Relaxed point defects in WP4O12 (I-4)

Each is one defect in a periodic cell, named by the atoms that it adds and removes. Nearby atoms may have rearranged, and its site needn't be the most stable one. Unless it was free, the lattice is the bulk crystal's, which may come from another functional.

One P vacancy (O48P15W4, charge -3, atomic moments summing to 1.9 μB), loosely relaxed in r2SCAN:
67
Lattice="-7.2327 7.2327 0 7.2327 7.2327 0 0 7.2327 -7.5588" pbc="T T T"
W -0.054 7.17 -7.309
O 1.91 11.245 -7.277
O -2.017 17.619 -7.277
O -1.963 10.501 -7.062
O 1.91 18.512 -7.126
O 0.88 9.022 -6.925
P 2.167 9.727 -6.869
P 4.971 11.904 -6.873
O -0.974 12.777 -6.881
O 0.977 16.211 -6.941
O -0.936 19.778 -6.94
P 2.226 16.99 -6.823
P -2.237 12.034 -6.732
O -1.155 15.138 -5.872
O -1.204 7.761 -5.784
O -6.131 13.794 -5.785
O 1.232 13.803 -5.773
O 2.992 9.694 -5.641
O 4.237 11.945 -5.603
O -4.325 9.681 -5.506
O -2.936 12.082 -5.418
O -5.409 11.704 -4.565
P -1.087 15.812 -4.571
P -1.052 8.65 -4.522
O -2.08 9.76 -4.544
P 1.22 13.114 -4.484
P 1.234 5.883 -4.417
O 5.45 9.889 -4.403
O 1.964 11.832 -4.376
O 0.291 9.111 -4.206
O 0.438 16.088 -4.214
O -0.347 5.499 -4.112
O -0.279 12.783 -4.024
W 3.61 10.689 -3.921
W -3.685 10.81 -3.878
O 1.833 6.7 -3.374
O -1.658 7.569 -3.421
O -1.612 14.83 -3.439
O 1.72 14.106 -3.342
O 2.97 9.321 -3.182
O 4.568 12.533 -3.229
P -1.388 6.058 -3.088
O -4.56 9.104 -3.116
O -2.524 12.538 -2.994
P 1.372 15.632 -3.005
P -1.295 13.339 -2.935
O -2.457 10.113 -2.124
O -4.763 11.503 -2.117
O 2.368 11.588 -1.96
O 4.949 10.336 -1.928
O -6.617 8.518 -1.763
O -0.771 5.965 -1.716
O 0.39 8.244 -1.682
O -0.575 13.44 -1.641
P 2.476 5.006 -0.835
P -2.587 9.411 -0.836
P 4.817 9.549 -0.7
P 2.438 12.291 -0.69
O 1.768 6.283 -0.637
O -1.963 8.084 -0.618
O 5.487 8.233 -0.579
O -5.475 6.374 -0.543
O -4.118 9.202 -0.468
O 3.999 5.261 -0.418
O 3.256 9.287 -0.366
O -3.267 5.307 -0.267
W -0.017 7.323 -0.347

One W vacancy (O48P16W3, charge -4), loosely relaxed in r2SCAN:
67
Lattice="-7.2327 7.2327 0 7.2327 7.2327 0 0 7.2327 -7.5588" pbc="T T T"
O -1.931 10.331 -7.271
O 1.93 18.599 -7.272
O 2.074 11.353 -7.166
O -2.081 17.582 -7.164
O -0.897 12.579 -6.893
O 0.895 16.352 -6.89
P -2.184 11.835 -6.831
P 2.182 17.096 -6.831
O 0.798 9.304 -6.701
P 2.146 9.806 -6.702
P 5.081 11.896 -6.7
O -0.805 19.633 -6.704
O 1.137 13.879 -5.903
O -1.136 15.046 -5.901
O -1.464 7.818 -5.739
O -5.784 13.881 -5.743
O -4.295 9.81 -5.54
O -2.935 11.89 -5.537
O 2.99 9.758 -5.447
O 4.239 11.941 -5.443
P 1.095 13.147 -4.591
P -1.097 15.784 -4.591
P 1.23 5.901 -4.529
P -1.24 8.566 -4.527
O 5.352 9.8 -4.489
O 1.881 11.901 -4.487
O -1.821 9.935 -4.341
O -5.413 11.767 -4.348
O -0.411 12.784 -4.295
O 0.408 16.151 -4.293
O -0.327 5.68 -4.1
O 0.318 8.785 -4.1
W -3.617 10.846 -3.782
W 3.617 10.844 -3.782
O 1.551 14.145 -3.466
O -1.555 14.791 -3.463
O 1.681 6.824 -3.272
O -1.686 7.642 -3.268
O -4.532 9.053 -3.222
O -2.703 12.647 -3.219
O 2.562 9.115 -3.079
O 4.665 12.584 -3.073
P -1.321 6.136 -2.973
P 1.316 8.329 -2.975
P -1.335 13.233 -3.037
P 1.332 15.702 -3.036
O 4.707 10.221 -2.119
O 2.523 11.469 -2.119
O -2.575 10.172 -2.024
O -4.658 11.531 -2.027
O -6.646 8.69 -1.822
O -0.586 13.01 -1.825
O -0.582 6.096 -1.663
O 0.583 8.369 -1.662
O -5.167 6.43 -0.862
O 5.168 8.034 -0.862
P 4.661 9.38 -0.863
P 2.57 12.315 -0.865
P 2.629 5.052 -0.735
O 1.886 6.34 -0.674
O -1.89 8.131 -0.673
P -2.633 9.418 -0.734
O -3.117 5.153 -0.4
O 3.115 9.307 -0.398
O 4.131 5.303 -0.293
O -4.138 9.167 -0.295
W -0.001 7.23 -0.002

One interstitial O atom (O49P16W4, charge -2), loosely relaxed in r2SCAN:
69
Lattice="-7.2327 7.2327 0 7.2327 7.2327 0 0 7.2327 -7.5588" pbc="T T T"
W -0.01 14.493 -7.495
O -1.997 10.524 -7.266
O 2.022 11.202 -7.284
O -2.051 17.686 -7.328
O 1.98 18.489 -7.264
O 0.961 16.28 -6.872
O -0.92 19.852 -6.874
O 0.913 9.032 -6.826
P 2.224 9.709 -6.767
P 5 11.945 -6.809
P -2.246 12.011 -6.754
O -0.946 12.708 -6.845
P 2.253 16.987 -6.815
O -6.069 13.844 -5.897
O -1.16 15.145 -5.942
O -1.113 7.796 -5.845
O 1.113 13.887 -5.825
O -4.226 9.746 -5.533
O 2.947 9.737 -5.469
O 4.258 11.99 -5.518
O -2.938 11.991 -5.442
P 1.214 5.916 -4.581
P -1.111 8.567 -4.57
O 5.385 10.002 -4.643
P -1.413 15.758 -4.558
O -1.857 9.842 -4.522
O -5.304 11.856 -4.515
O 1.965 11.907 -4.499
P 1.158 13.151 -4.522
O -0.274 5.612 -4.102
O 0.375 8.869 -4.124
O -0.289 12.846 -4.056
O 0.139 15.997 -4.066
W -3.59 10.835 -3.797
W 3.681 10.868 -3.83
O -2.197 14.934 -3.648
O 1.766 6.919 -3.485
O -1.64 7.593 -3.428
O 1.722 14.172 -3.428
O -4.879 9.311 -3.154
O 2.581 9.234 -3.055
O 4.712 12.558 -3.114
P -1.281 6.103 -2.984
P 1.376 8.402 -2.982
O -2.344 12.222 -2.972
P 1.203 15.637 -3.011
P -0.868 12.315 -2.612
O -2.726 9.931 -2.158
O -0.163 11.104 -2.181
O 4.787 10.18 -2.137
O -4.687 11.632 -2.127
O 2.662 11.566 -2.103
O -0.59 6.095 -1.669
O 0.661 8.295 -1.689
O -0.675 13.512 -1.686
O -6.604 8.391 -1.631
P 2.536 5.037 -0.793
P -2.572 9.376 -0.808
P 4.736 9.492 -0.821
P 2.527 12.255 -0.807
O -5.488 6.268 -0.736
O -1.759 8.153 -0.737
O 1.77 6.284 -0.626
O 5.452 8.229 -0.627
O 3.219 9.215 -0.397
O 4.03 5.346 -0.337
O -3.238 5.39 -0.275
O -4.037 9.035 -0.268
W -0.017 14.438 -0.041

O in place of one P atom (O49P15W4, charge -3), loosely relaxed in r2SCAN:
68
Lattice="-7.2327 7.2327 0 7.2327 7.2327 0 0 7.2327 -7.5588" pbc="T T T"
W 0.04 7.209 -7.46
W -0.097 14.562 -7.498
O -2.056 17.726 -7.384
O 1.868 11.288 -7.298
O 1.915 18.418 -7.323
O -1.812 10.481 -7.184
P 2.13 16.811 -7.051
O -0.962 19.878 -6.987
O 0.869 9.064 -6.913
P 4.945 11.99 -6.868
O -0.943 12.689 -6.892
P 2.164 9.781 -6.847
P -2.213 11.957 -6.79
O 0.923 16.099 -6.449
O -1.152 7.818 -5.929
O 1.13 13.743 -5.891
O -6.114 13.771 -5.899
O -1.24 14.992 -5.811
O -4.28 9.76 -5.696
O 2.955 9.754 -5.612
O -2.984 12.033 -5.521
O 4.319 11.97 -5.536
P -1.031 8.653 -4.613
O -1.981 9.836 -4.643
O -5.486 11.659 -4.644
P 1.167 13.06 -4.585
P 1.323 5.904 -4.508
O 5.284 9.789 -4.476
O 1.985 11.832 -4.494
P -1.258 15.708 -4.511
O 0.32 8.967 -4.168
O -0.324 12.754 -4.142
O -0.244 5.658 -4.05
W -3.718 10.759 -4.021
O 0.192 16 -3.988
W 3.617 10.741 -3.659
O 2.107 6.702 -3.579
O -1.772 7.612 -3.568
O 1.695 14.062 -3.474
O -1.839 14.681 -3.466
O -4.724 9.13 -3.243
O 3.04 9.255 -3.209
P -1.309 6.206 -3.053
O -2.522 12.32 -3.1
O 4.72 12.549 -3.135
P -1.361 13.205 -3.011
P 1.326 15.534 -2.999
O -2.602 10.006 -2.235
O -4.771 11.52 -2.138
O 2.536 11.584 -2.147
O 4.914 10.333 -2.007
O -0.705 6.3 -1.689
O -0.601 13.328 -1.75
O -6.453 8.272 -1.636
O 0.228 8.777 -1.18
O 1.593 9.165 -1.122
P 2.411 5.06 -0.873
P -2.624 9.44 -0.874
O 5.73 8.287 -0.809
P 4.905 9.505 -0.756
P 2.503 12.192 -0.787
O -5.437 6.248 -0.699
O 1.658 6.328 -0.745
O -1.978 8.134 -0.586
O -4.147 9.235 -0.463
O -3.211 5.204 -0.37
O 3.921 5.368 -0.377
O 3.52 9.075 -0.262

O in place of one P atom (O49P15W4, charge -5), loosely relaxed in r2SCAN:
68
Lattice="-7.2327 7.2327 0 7.2327 7.2327 0 0 7.2327 -7.5588" pbc="T T T"
W 7.145 14.416 -7.439
O -2.182 17.598 -7.32
O 1.856 11.21 -7.207
O 1.874 18.442 -7.171
O -1.823 10.557 -7.075
O 0.703 9.078 -7.025
O -0.995 19.742 -7.009
P 2.072 9.643 -6.868
O -1.013 12.892 -6.936
O 1.239 16.02 -6.862
P 4.902 11.887 -6.818
P 2.347 16.956 -6.821
P -2.212 12.074 -6.742
O -1.008 15.204 -6.036
O -1.241 7.806 -5.871
O -6.189 13.744 -5.863
O 2.892 9.393 -5.702
O 1.398 13.71 -5.688
O -4.133 9.741 -5.544
O 4.299 11.907 -5.49
O -2.954 12.11 -5.454
P -1.054 15.779 -4.687
P -0.989 8.709 -4.617
O -1.904 9.913 -4.552
O -5.487 11.642 -4.598
P 1.207 5.843 -4.492
O 5.469 9.815 -4.497
P 1.301 12.957 -4.46
O 2.008 11.663 -4.368
O 0.398 9.02 -4.321
O -0.414 5.55 -4.153
O 0.455 15.966 -4.208
O -0.24 12.629 -4.049
W -3.644 10.807 -3.836
O -1.618 14.685 -3.66
O 1.851 6.653 -3.471
O -1.649 7.699 -3.496
W 3.661 10.758 -3.455
O 1.718 13.959 -3.266
O -4.577 9.008 -3.203
P -1.397 6.202 -3.136
O 4.517 12.744 -3.135
O 3.341 9.164 -3.042
O -2.528 12.466 -3.035
P -1.287 13.259 -3.039
P 1.388 15.499 -3.026
O -2.602 10.097 -2.163
O -4.811 11.489 -2.07
O 2.378 11.499 -1.996
O 5.197 10.491 -1.938
O -0.722 6.147 -1.797
O -6.594 8.378 -1.764
O 0.938 8.407 -1.734
O -0.632 13.424 -1.719
O -0.085 9.335 -1.33
P -2.748 9.385 -0.869
P 2.368 4.989 -0.773
O 5.531 8.299 -0.701
P 4.956 9.652 -0.739
P 2.426 12.209 -0.702
O 1.607 6.234 -0.631
O -5.504 6.266 -0.621
O -2.192 8.023 -0.648
O -4.29 9.221 -0.593
W -0.123 7.514 -0.43
O 3.405 9.446 -0.412
O -3.281 5.214 -0.31
O 3.886 5.292 -0.325

O in place of one P atom (O49P15W4, charge -4, atomic moments summing to 1 μB), loosely relaxed in r2SCAN:
68
Lattice="-7.2327 7.2327 0 7.2327 7.2327 0 0 7.2327 -7.5588" pbc="T T T"
W -0.113 14.549 -7.49
W -0.005 7.156 -7.389
O 1.864 18.453 -7.355
O 1.865 11.262 -7.29
O -2.102 17.674 -7.336
O -1.816 10.454 -7.149
P 2.064 16.831 -7.118
O 0.819 9.052 -6.998
O -0.964 19.796 -6.974
P 2.142 9.722 -6.905
O -0.893 12.638 -6.915
P -2.183 11.948 -6.787
P 4.928 11.936 -6.839
O 0.807 16.201 -6.516
O -1.201 7.763 -5.874
O -6.114 13.799 -5.852
O 1.122 13.8 -5.868
O -1.254 14.92 -5.784
O 2.901 16.967 -5.777
O 2.936 9.608 -5.69
O 4.319 11.965 -5.501
O -2.926 12.068 -5.508
O -2.062 9.779 -4.657
O -5.466 11.694 -4.657
P -1.063 8.642 -4.602
P 1.176 13.06 -4.589
P 1.313 5.925 -4.476
O 5.311 9.785 -4.526
O 1.969 11.817 -4.543
P -1.222 15.721 -4.532
O 0.284 9.022 -4.203
W -3.761 10.731 -4.107
O -0.308 12.768 -4.104
O 0.267 16.008 -4.097
O -0.248 5.644 -4.031
W 3.655 10.802 -3.575
O 2.065 6.72 -3.524
O -1.741 7.625 -3.509
O 1.742 14.057 -3.49
O -1.752 14.741 -3.41
O -4.648 9.096 -3.282
O 3.075 9.287 -3.185
O 4.726 12.582 -3.087
P 1.357 15.545 -3.056
P -1.291 6.21 -3.016
O -2.512 12.404 -3.02
P -1.326 13.249 -2.959
O -2.508 10.011 -2.222
O -4.8 11.537 -2.131
O 2.481 11.673 -2.148
O 5.025 10.312 -2.003
O -0.664 6.281 -1.672
O -6.475 8.338 -1.731
O -0.527 13.351 -1.714
O 0.2 8.732 -1.233
O 1.554 9.158 -1.157
P 2.404 5.044 -0.85
P -2.631 9.418 -0.883
P 2.498 12.242 -0.772
O 1.692 6.332 -0.699
O 5.695 8.242 -0.739
P 4.919 9.497 -0.749
O -5.38 6.328 -0.629
O -2.02 8.1 -0.561
O -4.181 9.239 -0.568
O -3.198 5.172 -0.366
O 3.49 9.15 -0.353
O 3.925 5.332 -0.348

O in place of one W atom (O49P16W3, charge -4, atomic moments summing to 1.6 μB), loosely relaxed in r2SCAN:
68
Lattice="-7.2327 7.2327 0 7.2327 7.2327 0 0 7.2327 -7.5588" pbc="T T T"
O -0.007 7.255 -7.502
O -1.911 10.255 -7.313
O 1.958 18.663 -7.324
O 2.113 11.383 -7.127
O -2.107 17.498 -7.072
P -2.107 11.77 -6.891
O -0.817 12.507 -6.925
O 0.85 16.412 -6.946
P 2.141 17.146 -6.898
O 0.752 9.395 -6.655
P 2.123 9.84 -6.68
P 5.123 11.818 -6.673
O -0.742 19.501 -6.673
O 1.154 13.946 -5.894
O -1.13 14.982 -5.883
O -5.679 13.859 -5.721
O -1.734 7.86 -5.625
O -4.338 9.85 -5.607
O -2.881 11.847 -5.614
O 2.954 9.775 -5.418
O 4.29 11.918 -5.415
P 1.117 13.199 -4.59
P -1.106 15.753 -4.595
P 1.226 5.917 -4.508
O 5.31 9.737 -4.482
O 1.942 11.989 -4.483
P -1.315 8.573 -4.444
O -5.505 11.755 -4.293
O -0.379 12.764 -4.332
O 0.389 16.188 -4.345
O -1.764 9.983 -4.222
O -0.341 5.781 -4.121
O 0.28 8.68 -4.126
W -3.648 10.882 -3.938
W 3.619 10.845 -3.786
O 1.495 14.216 -3.445
O -1.497 14.746 -3.448
O 1.703 6.816 -3.252
O -4.55 9.128 -3.307
O -2.684 12.61 -3.314
O -1.719 7.661 -3.169
O 2.504 9.138 -3.076
O 4.692 12.569 -3.058
P -1.31 13.173 -3.078
P 1.308 15.792 -3.079
P 1.289 8.315 -2.977
P -1.322 6.155 -2.949
O 4.7 10.182 -2.138
O 2.549 11.482 -2.138
O -4.62 11.565 -1.993
O -6.648 8.875 -1.873
O -2.56 10.091 -1.93
O -0.599 12.884 -1.858
O -0.543 6.078 -1.663
O 0.541 8.352 -1.673
O -4.983 6.492 -0.934
O 5.071 7.965 -0.909
P 4.626 9.332 -0.894
P 2.658 12.349 -0.906
P 2.678 5.069 -0.707
P -2.646 9.348 -0.666
O 1.947 6.371 -0.632
O -1.935 8.034 -0.576
O -3.031 5.093 -0.454
O 3.081 9.334 -0.441
O 4.189 5.273 -0.245
O -4.172 9.14 -0.229
W 0.009 7.218 -0.005

O in place of one W atom (O49P16W3, charge -6), loosely relaxed in r2SCAN:
68
Lattice="-7.2327 7.2327 0 7.2327 7.2327 0 0 7.2327 -7.5588" pbc="T T T"
W -0.025 14.569 -7.467
O 1.972 18.724 -7.278
O -1.986 10.457 -7.242
O 2.138 11.429 -7.169
O -2.195 17.625 -7.249
O 0.87 16.502 -6.878
P 2.175 17.208 -6.853
P -2.177 11.96 -6.77
O -0.866 12.66 -6.833
P 2.095 9.908 -6.65
P 5.108 11.913 -6.708
O -0.74 19.534 -6.686
O 0.714 9.499 -6.614
O -1.193 15.177 -5.936
O 1.099 14.032 -5.804
O -1.481 7.746 -5.687
O -5.713 13.941 -5.712
O -4.266 9.901 -5.593
O -2.927 12.047 -5.484
O 4.253 12.042 -5.47
O 2.953 9.847 -5.414
O 5.361 10.049 -4.611
P 1.319 5.989 -4.477
P -1.247 8.55 -4.51
O 2.016 12.087 -4.488
P 1.107 13.26 -4.502
P -1.387 15.83 -4.548
O -1.863 9.907 -4.413
O -5.382 11.827 -4.322
O -0.314 12.785 -4.181
O 0.162 16.113 -4.198
O -0.238 5.784 -4.054
O 0.303 8.731 -4.112
W -3.584 10.878 -3.779
W 3.661 10.952 -3.792
O -2.136 14.974 -3.64
O 1.554 14.268 -3.38
O -4.824 9.279 -3.294
O 1.782 6.928 -3.246
O -1.681 7.675 -3.212
O 4.765 12.605 -3.08
O 2.471 9.307 -3.04
O -2.322 12.163 -3
P 1.131 15.803 -2.994
P -1.251 6.184 -2.926
P 1.301 8.429 -2.934
P -0.806 12.214 -2.647
O -0.185 10.886 -2.466
O -2.825 9.933 -2.071
O 4.735 10.269 -2.112
O 2.634 11.651 -2.1
O -4.622 11.746 -2.013
O -6.729 8.801 -1.713
O -0.503 13.293 -1.725
O -0.544 6.119 -1.608
O 0.573 8.37 -1.63
O -5.12 6.576 -0.803
P 4.658 9.463 -0.84
P 2.617 12.463 -0.842
P 2.681 5.193 -0.699
O 5.172 8.131 -0.729
P -2.759 9.358 -0.719
O 1.93 6.466 -0.55
O -1.972 8.104 -0.643
O -3.073 5.309 -0.353
O 3.082 9.417 -0.441
O 4.192 5.414 -0.264
O -4.242 9.137 -0.191

P in place of one O atom (O47P17W4, charge -1), loosely relaxed in r2SCAN:
68
Lattice="-7.2327 7.2327 0 7.2327 7.2327 0 0 7.2327 -7.5588" pbc="T T T"
O -1.723 10.409 -7.366
O 1.792 18.553 -7.383
O -1.892 17.638 -7.306
O 1.951 11.236 -7.242
O 0.966 8.98 -6.926
O -0.872 12.678 -6.877
O 0.866 16.295 -6.932
O -0.904 19.862 -6.919
P 2.224 9.731 -6.774
P -2.086 11.846 -6.78
P 5.054 11.895 -6.809
P 2.078 17.115 -6.768
O -6.129 13.856 -5.95
O -1.165 7.732 -5.917
O 1.166 13.956 -5.882
O -1.143 15.038 -5.896
O 2.92 9.738 -5.455
O 4.378 11.873 -5.489
O -4.8 10.085 -5.352
O -2.631 11.625 -5.43
P 1.287 6.062 -4.586
P -1.366 8.524 -4.63
O -2.752 9.134 -4.639
P 1.222 13.213 -4.596
P -1.193 15.738 -4.589
O 5.273 9.758 -4.504
O 2.068 12.018 -4.549
O -4.786 12.391 -4.5
O -0.269 12.878 -4.15
O -0.074 5.367 -4.08
P 0.041 9.956 -4.14
O 0.281 16.101 -4.113
W -3.651 10.798 -3.781
W 3.649 10.828 -3.773
O 1.506 7.182 -3.548
O -1.451 7.397 -3.478
O -1.733 14.741 -3.475
O 1.716 14.19 -3.446
O -2.515 12.441 -3.073
O 4.842 12.405 -3.09
P -1.136 5.945 -3.018
P 1.199 8.676 -2.996
O -4.748 9.227 -2.98
P -1.302 13.272 -3.014
P 1.271 15.635 -2.972
O 2.604 9.236 -2.92
O -2.526 10.061 -2.148
O 4.695 10.116 -2.09
O -4.737 11.566 -2.101
O 2.611 11.659 -2.136
O -0.47 6.003 -1.684
O 0.58 8.352 -1.65
O -0.565 13.316 -1.721
O 0.497 15.585 -1.702
P 2.528 5.008 -0.779
P -2.5 9.399 -0.819
P 4.722 9.426 -0.772
P 2.548 12.308 -0.803
O 1.867 6.326 -0.659
O -5.344 6.401 -0.72
O -1.81 8.094 -0.714
O 5.339 8.081 -0.712
O 4.041 5.227 -0.332
O -3.991 9.182 -0.307
O -3.211 5.19 -0.2
O 3.274 9.328 -0.105
W 0.034 7.232 -0.045
W 7.214 7.221 -0.006

P in place of one O atom (O47P17W4, charge -3), loosely relaxed in r2SCAN:
68
Lattice="-7.2327 7.2327 0 7.2327 7.2327 0 0 7.2327 -7.5588" pbc="T T T"
W -7.229 14.452 -7.546
O -1.948 10.462 -7.208
O 1.82 11.274 -7.24
O 1.98 18.329 -7.211
O -2.108 17.77 -7.136
P 2.277 9.757 -6.861
O -0.96 12.697 -6.903
O 6.127 12.772 -6.874
O 1.007 8.97 -6.833
P 4.854 12.018 -6.779
P -2.221 11.981 -6.747
P 2.391 16.871 -6.691
O 1.238 15.988 -6.535
O -6.166 13.703 -5.965
O -1.144 7.918 -5.948
O 1.238 13.663 -5.796
O -1.037 15.21 -5.802
O -3.996 9.734 -5.472
O 3.006 9.825 -5.542
O 4.149 12.094 -5.452
O -2.938 12.012 -5.442
P 1.223 5.817 -4.627
P -1.016 8.626 -4.624
O -5.414 11.679 -4.6
O -1.672 9.945 -4.455
P 1.127 13.017 -4.504
P -1.085 15.912 -4.509
O 5.442 9.98 -4.445
O 0.489 8.69 -4.278
O 1.737 11.678 -4.298
O -0.286 5.615 -4.079
O -0.416 12.826 -4.088
O 0.388 16.169 -3.984
W 3.612 10.857 -3.822
O 1.998 6.765 -3.713
W -3.592 10.854 -3.744
O -1.712 7.621 -3.576
O 1.648 14.029 -3.366
O -1.677 14.9 -3.434
O 2.735 9.122 -3.187
O -4.545 9.023 -3.122
O 4.661 12.594 -3.073
O -2.675 12.683 -3.056
P -1.339 6.173 -3.046
P -1.387 13.39 -2.986
P 1.479 8.313 -2.942
P 1.416 15.54 -2.948
O 2.331 4.368 -2.118
O 4.78 10.224 -2.087
O -2.702 10.351 -2.11
O 2.587 11.416 -2.056
O -0.649 6.295 -1.738
O -0.655 13.387 -1.689
O -6.51 8.316 -1.632
P -0.125 9.369 -1.371
P -2.253 9.48 -0.876
P 2.34 5.059 -0.792
O 5.554 8.242 -0.757
P 4.787 9.497 -0.796
P 2.502 12.122 -0.761
O 1.639 6.359 -0.698
O 1.702 13.355 -0.72
O -2.2 7.962 -0.429
O -4.049 9.332 -0.44
O -3.263 5.243 -0.286
O 3.86 5.34 -0.329
O 3.305 9.127 -0.333
W -0.195 7.547 -0.12

P in place of one O atom (O47P17W4, charge -2, atomic moments summing to 1.1 μB), loosely relaxed in r2SCAN:
68
Lattice="-7.2327 7.2327 0 7.2327 7.2327 0 0 7.2327 -7.5588" pbc="T T T"
W 0.009 7.23 -7.54
O -1.888 10.52 -7.216
O 1.785 11.274 -7.231
O 1.977 18.282 -7.207
O -2.169 17.809 -7.143
O -1.031 12.811 -6.887
O 6.104 12.8 -6.857
O 1.018 8.953 -6.798
P 2.262 9.771 -6.846
P -2.249 12.017 -6.753
P 4.822 12.064 -6.763
O 1.329 15.872 -6.705
P 2.441 16.827 -6.746
O -6.137 13.668 -5.962
O -1.122 7.956 -5.932
O -0.983 15.244 -5.856
O 1.258 13.621 -5.775
O -4.016 9.684 -5.484
O 3.011 9.838 -5.547
O -2.97 11.997 -5.45
O 4.147 12.121 -5.427
P 1.198 5.79 -4.621
P -1.007 8.65 -4.603
O -5.428 11.661 -4.565
O 5.448 9.953 -4.475
P 1.138 12.99 -4.48
P -1.067 15.894 -4.532
O -1.673 9.97 -4.449
O 1.741 11.648 -4.263
O 0.484 8.726 -4.184
O -0.307 5.625 -4.067
O -0.406 12.787 -4.072
O 0.407 16.126 -4.005
W -3.585 10.822 -3.772
W 3.604 10.844 -3.829
O 1.969 6.752 -3.686
O -1.724 7.652 -3.566
O -1.68 14.86 -3.499
O 1.663 14.008 -3.348
O 2.841 9.04 -3.227
O -4.536 9.019 -3.137
O -2.68 12.642 -3.065
O 4.624 12.632 -3.056
P -1.372 6.199 -3.049
P 1.579 8.243 -2.956
P -1.394 13.361 -2.994
P 1.434 15.521 -2.95
O 2.332 4.382 -2.095
O -2.706 10.302 -2.123
O 4.876 10.273 -2.106
O 2.599 11.326 -2.04
O -0.67 6.343 -1.743
O -0.703 13.388 -1.681
O -6.453 8.322 -1.618
P -0.221 9.523 -1.265
P 2.306 5.069 -0.773
O 5.643 8.3 -0.779
P -2.341 9.501 -0.838
P 4.876 9.552 -0.816
P 2.479 12.075 -0.771
O 1.643 13.28 -0.758
O 1.558 6.352 -0.686
O -2.223 7.987 -0.417
O 3.398 9.155 -0.369
O -4.062 9.351 -0.44
O -3.303 5.249 -0.286
O 3.809 5.399 -0.29
W -0.208 7.57 -0.153

W in place of one O atom (O47P16W5, charge +1, atomic moments summing to 0.8 μB), loosely relaxed in r2SCAN:
68
Lattice="-7.2327 7.2327 0 7.2327 7.2327 0 0 7.2327 -7.5588" pbc="T T T"
W 0.058 7.329 -7.545
O -1.914 17.569 -7.35
O -1.905 10.497 -7.265
O 2.141 11.433 -7.228
O 2.072 18.692 -7.152
O -0.656 19.76 -7.024
O 0.827 9.273 -6.857
P 5.229 11.915 -6.884
P -2.265 11.951 -6.767
O 0.951 16.575 -6.807
P 2.171 9.889 -6.728
O -1.012 12.724 -6.743
P 2.274 17.201 -6.71
O -1.15 15.384 -5.989
O 1.179 13.755 -5.908
O -6.032 14.026 -5.866
O -1.096 7.766 -5.848
O 4.407 12.053 -5.687
O -2.948 11.91 -5.472
O 2.891 9.772 -5.431
O -4.41 9.869 -5.357
P 1.157 6.04 -4.573
P 1.147 13.109 -4.558
P -1.181 15.934 -4.614
P -1.221 8.493 -4.549
O -2.167 9.61 -4.53
O -5.188 12.113 -4.457
O 5.256 9.939 -4.414
O 1.916 11.851 -4.446
O -0.332 5.47 -4.327
O -0.356 12.799 -4.158
O 0.317 16.228 -4.103
O 0.147 9.041 -3.98
W -3.645 10.881 -3.78
W 3.469 10.724 -3.635
O -1.69 14.848 -3.575
O 1.62 14.162 -3.484
O -1.598 7.399 -3.433
O 1.367 6.998 -3.341
P -1.323 5.86 -3.178
O 4.607 12.417 -3.237
O -2.639 12.641 -3.136
P -1.357 13.38 -3.053
O -4.63 9.128 -3.046
P 1.303 15.655 -3.004
O 2.322 9.217 -2.86
P 1.018 8.481 -2.709
O 4.637 10.113 -2.052
O -2.557 10.256 -2.149
O -4.71 11.486 -2.114
O 2.489 11.632 -2.033
O -0.57 5.608 -1.882
O -0.612 13.428 -1.769
O -6.648 8.417 -1.691
P 2.844 5.002 -0.873
O 2.272 6.402 -0.858
O -2.158 8.097 -0.938
P -2.716 9.484 -0.884
P 2.559 12.397 -0.77
O -5.376 6.46 -0.698
P 4.711 9.453 -0.73
O 4.338 5.195 -0.563
O 5.439 8.177 -0.637
W -0.19 8.332 -0.463
O -3.151 5.367 -0.345
W 0.404 6.283 -0.258
O -4.163 9.291 -0.335
O 3.228 9.264 -0.183

W in place of one P atom (O48P15W5, charge -1), loosely relaxed in r2SCAN:
68
Lattice="-7.2327 7.2327 0 7.2327 7.2327 0 0 7.2327 -7.5588" pbc="T T T"
W -0.003 7.219 -7.539
O 1.952 11.287 -7.279
O -1.941 10.457 -7.175
O -1.97 17.736 -7.241
O 1.886 18.412 -7.182
O -0.89 19.9 -6.953
O 0.908 9.066 -6.928
O -1.041 12.752 -6.913
P 2.199 9.779 -6.819
P -2.281 11.976 -6.768
P 4.999 12.042 -6.802
O 1.005 16.15 -6.671
P 2.235 16.945 -6.687
O -1.213 7.869 -5.922
O 1.094 13.723 -5.887
O -6.173 13.853 -5.859
O -1.105 15.137 -5.867
O 2.887 9.768 -5.508
O -3.007 11.999 -5.474
O 4.292 12.131 -5.539
O -4.229 9.75 -5.423
P -1.183 8.625 -4.625
O -5.44 11.771 -4.56
P 1.168 13.055 -4.563
P -1.126 15.841 -4.553
P 1.104 5.867 -4.546
O -1.974 9.88 -4.516
O 5.276 9.832 -4.418
O 1.995 11.843 -4.421
O 0.262 9.039 -4.273
O -0.412 5.554 -4.11
O -0.314 12.672 -4.091
O 0.355 16.225 -4.091
W -3.655 10.873 -3.776
O 1.683 6.76 -3.46
O -1.692 7.634 -3.493
O 3.421 8.489 -3.493
W 3.37 10.428 -3.544
O 1.644 14.132 -3.493
O -1.5 14.779 -3.452
O -4.63 9.138 -3.053
O -2.602 12.594 -3.103
P -1.394 6.136 -3.003
W 1.649 8.71 -3.004
O 4.586 12.605 -2.987
P -1.301 13.282 -3.002
P 1.336 15.614 -2.999
O -2.531 10.223 -2.097
O -4.749 11.558 -2.125
O 4.655 10.215 -1.981
O 2.341 11.436 -2.03
O -0.585 6.254 -1.731
O -6.607 8.314 -1.696
O -0.59 13.306 -1.699
O 0.703 8.557 -1.462
P 2.523 5.056 -0.822
P -2.513 9.518 -0.783
O -5.487 6.241 -0.66
O 1.793 6.343 -0.709
O -1.783 8.233 -0.7
O 5.476 8.19 -0.725
P 4.732 9.455 -0.697
P 2.425 12.172 -0.738
O 4.033 5.318 -0.433
O -3.297 5.187 -0.344
O -4.017 9.21 -0.339
O 3.23 9.148 -0.249
W -0.001 7.289 -0.023
